Relaxed structures: I4/mmm La2O2Te(103) on Pn-3m Cu2O(110)

2 cells of La2O2Te(103) on 3 of Cu2O(110), with [010] along [001]; the film is strained by +3.1% and +0.1% in the plane and −0.9% along its normal. The learned potential PET-MAD placed the film on the substrate, for up to three pairs of terminations. DFT then relaxed up to 6 Å on each side of the interface, with the rest of the substrate held and the rest of the film rigid, and the same atoms of each slab alone.

The interface (96 Cu, 28 La, 76 O and 14 Te atoms), relaxed in r2SCAN+rVV10:
214
Lattice="4.2398 0 0 0 17.9879 0 0 0 56" pbc="T T F"
Cu 1.817 3.002 6.556
Cu 1.817 8.998 6.556
Cu 1.817 14.994 6.556
O 2.245 0.005 7.238
O 0.049 3.002 7.209
O 2.245 6.001 7.238
O 0.049 8.998 7.209
O 2.245 11.997 7.238
O 0.049 14.994 7.209
Cu 3.363 1.411 7.367
Cu 3.365 4.595 7.371
Cu 3.363 7.407 7.367
Cu 3.365 10.591 7.371
Cu 3.363 13.403 7.367
Cu 3.365 16.587 7.371
Cu 1.143 0.005 8.685
Cu 1.143 6.001 8.685
Cu 1.143 11.997 8.685
Cu 0.923 2.997 8.872
Cu 0.923 8.993 8.872
Cu 0.923 14.989 8.872
O 0.05 0.005 10.185
Cu 3.24 1.518 10.228
Cu 3.244 4.486 10.223
O 0.05 6.001 10.185
Cu 3.24 7.514 10.228
Cu 3.244 10.482 10.223
O 0.05 11.997 10.185
Cu 3.24 13.51 10.228
Cu 3.244 16.478 10.223
O 2.153 3.004 10.252
O 2.153 9 10.252
O 2.153 14.996 10.252
Cu 1.06 0 11.707
Cu 1.06 2.998 11.707
Cu 1.06 5.996 11.707
Cu 1.06 8.994 11.707
Cu 1.06 11.992 11.707
Cu 1.06 14.99 11.707
O 2.12 0 13.206
Cu 3.18 1.499 13.206
O 0 2.998 13.206
Cu 3.18 4.497 13.206
O 2.12 5.996 13.206
Cu 3.18 7.495 13.206
O 0 8.994 13.206
Cu 3.18 10.493 13.206
O 2.12 11.992 13.206
Cu 3.18 13.491 13.206
O 0 14.99 13.206
Cu 3.18 16.489 13.206
Cu 1.06 0 14.705
Cu 1.06 2.998 14.705
Cu 1.06 5.996 14.705
Cu 1.06 8.994 14.705
Cu 1.06 11.992 14.705
Cu 1.06 14.99 14.705
O 0 0 16.204
Cu 3.18 1.499 16.204
O 2.12 2.998 16.204
Cu 3.18 4.497 16.204
O 0 5.996 16.204
Cu 3.18 7.495 16.204
O 2.12 8.994 16.204
Cu 3.18 10.493 16.204
O 0 11.992 16.204
Cu 3.18 13.491 16.204
O 2.12 14.99 16.204
Cu 3.18 16.489 16.204
Cu 1.06 0 17.703
Cu 1.06 2.998 17.703
Cu 1.06 5.996 17.703
Cu 1.06 8.994 17.703
Cu 1.06 11.992 17.703
Cu 1.06 14.99 17.703
O 2.12 0 19.202
Cu 3.18 1.499 19.202
O 0 2.998 19.202
Cu 3.18 4.497 19.202
O 2.12 5.996 19.202
Cu 3.18 7.495 19.202
O 0 8.994 19.202
Cu 3.18 10.493 19.202
O 2.12 11.992 19.202
Cu 3.18 13.491 19.202
O 0 14.99 19.202
Cu 3.18 16.489 19.202
Cu 1.06 0 20.701
Cu 1.06 2.998 20.701
Cu 1.06 5.996 20.701
Cu 1.06 8.994 20.701
Cu 1.06 11.992 20.701
Cu 1.06 14.99 20.701
O 0 0 22.2
Cu 3.18 1.499 22.2
O 2.12 2.998 22.2
Cu 3.18 4.497 22.2
O 0 5.996 22.2
Cu 3.18 7.495 22.2
O 2.12 8.994 22.2
Cu 3.18 10.493 22.2
O 0 11.992 22.2
Cu 3.18 13.491 22.2
O 2.12 14.99 22.2
Cu 3.18 16.489 22.2
Cu 1.06 0 23.699
Cu 1.06 2.998 23.699
Cu 1.06 5.996 23.699
Cu 1.06 8.994 23.699
Cu 1.06 11.992 23.699
Cu 1.06 14.99 23.699
Cu 3.155 13.516 25.001
O 4.055 15.114 25.037
O 2.238 5.989 25.1
Cu 3.307 10.402 25.118
O 2.262 11.91 25.065
Cu 3.008 16.624 25.136
O 0.058 2.951 25.238
Cu 3.27 4.471 25.163
Cu 3.318 7.467 25.198
O 1.943 0.125 25.314
Cu 3.121 1.541 25.316
O 0.164 8.944 25.307
Cu 0.968 11.958 26.358
Cu 0.974 15.111 26.449
Cu 1.127 5.977 26.558
Cu 0.971 2.992 26.849
Cu 0.996 0.176 26.923
Cu 1.039 8.881 26.944
O 3.89 11.93 27.639
Cu 2.95 13.495 27.755
O 2.144 15.113 27.832
Cu 3.216 16.615 27.854
Cu 3.047 4.538 28.023
O 0.004 5.979 27.987
Cu 2.954 10.368 27.971
Cu 3.089 7.455 28.099
Cu 3.196 1.636 28.16
O 1.959 3.075 28.381
O 0.009 0.033 28.498
O 1.987 8.909 28.542
Cu 0.979 11.849 28.909
Cu 1.067 16.251 29.094
Cu 1.284 6.103 29.452
O 3.653 2.287 30.424
O 1.461 11.56 30.643
La 1.509 3.106 30.814
La 3.608 0.068 31.025
La 1.416 9.162 30.974
Te 3.234 6.228 31.082
Te 1.371 15.15 31.287
La 3.522 12.323 31.395
O 1.487 0.916 31.771
O 3.527 10 31.79
O 1.388 8.552 33.309
O 3.575 17.641 33.396
Te 3.592 3.412 34.042
La 1.404 6.249 34.015
La 1.457 0.52 34.11
La 3.519 9.362 34.12
Te 1.415 12.373 34.111
La 3.553 15.412 34.06
O 3.522 7.128 34.801
O 1.433 16.209 34.853
O 1.422 5.76 36.324
O 3.542 14.754 36.324
La 1.421 3.496 36.983
La 3.541 12.49 36.983
Te 3.542 0.546 37.051
La 3.542 6.596 37.124
Te 1.422 9.54 37.051
La 1.422 15.59 37.124
O 3.54 4.327 37.787
O 1.42 13.321 37.787
O 1.422 2.935 39.286
O 3.542 11.929 39.286
La 1.421 0.671 39.946
La 3.541 9.665 39.946
Te 1.422 6.715 40.014
Te 3.542 15.709 40.014
La 3.542 3.77 40.086
La 1.422 12.764 40.086
O 3.54 1.501 40.75
O 1.42 10.495 40.75
O 1.422 0.109 42.249
O 3.542 9.103 42.249
La 3.541 6.839 42.909
La 1.421 15.833 42.909
La 3.542 0.945 43.049
Te 1.422 3.889 42.977
La 1.422 9.939 43.049
Te 3.542 12.883 42.977
O 1.42 7.67 43.712
O 3.54 16.663 43.712
O 3.541 6.294 45.19
O 1.421 15.288 45.19
La 3.537 4.047 45.805
La 1.417 13.041 45.805
Te 1.423 1.072 45.961
La 1.419 7.167 46.029
Te 3.543 10.066 45.961
La 3.538 16.161 46.029
O 1.419 4.852 46.613
O 3.539 13.846 46.613
O 3.538 3.531 48.146
O 1.418 12.525 48.146
La 3.529 1.323 48.839
La 1.409 10.316 48.839
La 1.416 4.412 48.864
Te 3.532 7.203 48.869
La 3.536 13.406 48.864
Te 1.412 16.197 48.869
O 1.421 2.151 49.498
O 3.541 11.145 49.498

The strained slab of I4/mmm La2O2Te(103) alone (28 La, 28 O and 14 Te atoms), relaxed in r2SCAN+rVV10:
70
Lattice="4.2398 0 0 0 17.9879 0 0 0 32" pbc="T T F"
O 3.523 2.397 6.489
O 1.403 11.391 6.489
La 3.523 0.143 7.147
Te 3.522 6.323 7.133
La 1.403 9.138 7.147
Te 1.402 15.317 7.133
La 1.402 3.239 7.159
La 3.522 12.233 7.159
O 1.403 1.021 7.854
O 3.523 10.015 7.854
O 1.403 8.682 9.401
O 3.523 17.675 9.401
Te 3.524 3.434 10.049
La 1.403 6.365 9.982
Te 1.404 12.429 10.049
La 3.523 15.359 9.982
La 1.403 0.495 10.206
La 3.523 9.489 10.206
O 3.524 7.227 10.826
O 1.404 16.221 10.826
O 1.404 5.828 12.31
O 3.524 14.822 12.31
Te 3.525 0.614 13.038
La 1.403 3.564 12.97
Te 1.405 9.608 13.038
La 3.523 12.558 12.97
La 3.524 6.664 13.11
La 1.404 15.658 13.11
O 3.522 4.394 13.773
O 1.402 13.388 13.773
O 1.404 3.002 15.273
O 3.524 11.996 15.273
La 1.403 0.738 15.932
La 3.523 9.732 15.932
Te 1.405 6.782 16
Te 3.525 15.776 16
La 3.524 3.838 16.072
La 1.404 12.832 16.072
O 3.522 1.569 16.736
O 1.402 10.563 16.736
O 1.404 0.177 18.235
O 3.524 9.171 18.235
La 3.523 6.907 18.895
La 1.403 15.901 18.895
La 3.524 1.012 19.035
Te 1.405 3.957 18.963
La 1.404 10.006 19.035
Te 3.525 12.951 18.963
O 1.402 7.737 19.698
O 3.522 16.731 19.698
O 3.523 6.361 21.177
O 1.403 15.355 21.177
La 3.52 4.115 21.791
La 1.4 13.109 21.791
Te 1.405 1.14 21.947
Te 3.525 10.134 21.947
La 1.401 7.234 22.015
La 3.521 16.228 22.015
O 1.401 4.92 22.599
O 3.521 13.914 22.599
O 3.52 3.599 24.133
O 1.4 12.593 24.133
La 3.511 1.39 24.825
La 1.399 4.479 24.85
La 1.391 10.384 24.825
La 3.518 13.473 24.85
Te 3.514 7.271 24.856
Te 1.394 16.265 24.856
O 1.403 2.219 25.484
O 3.523 11.213 25.484
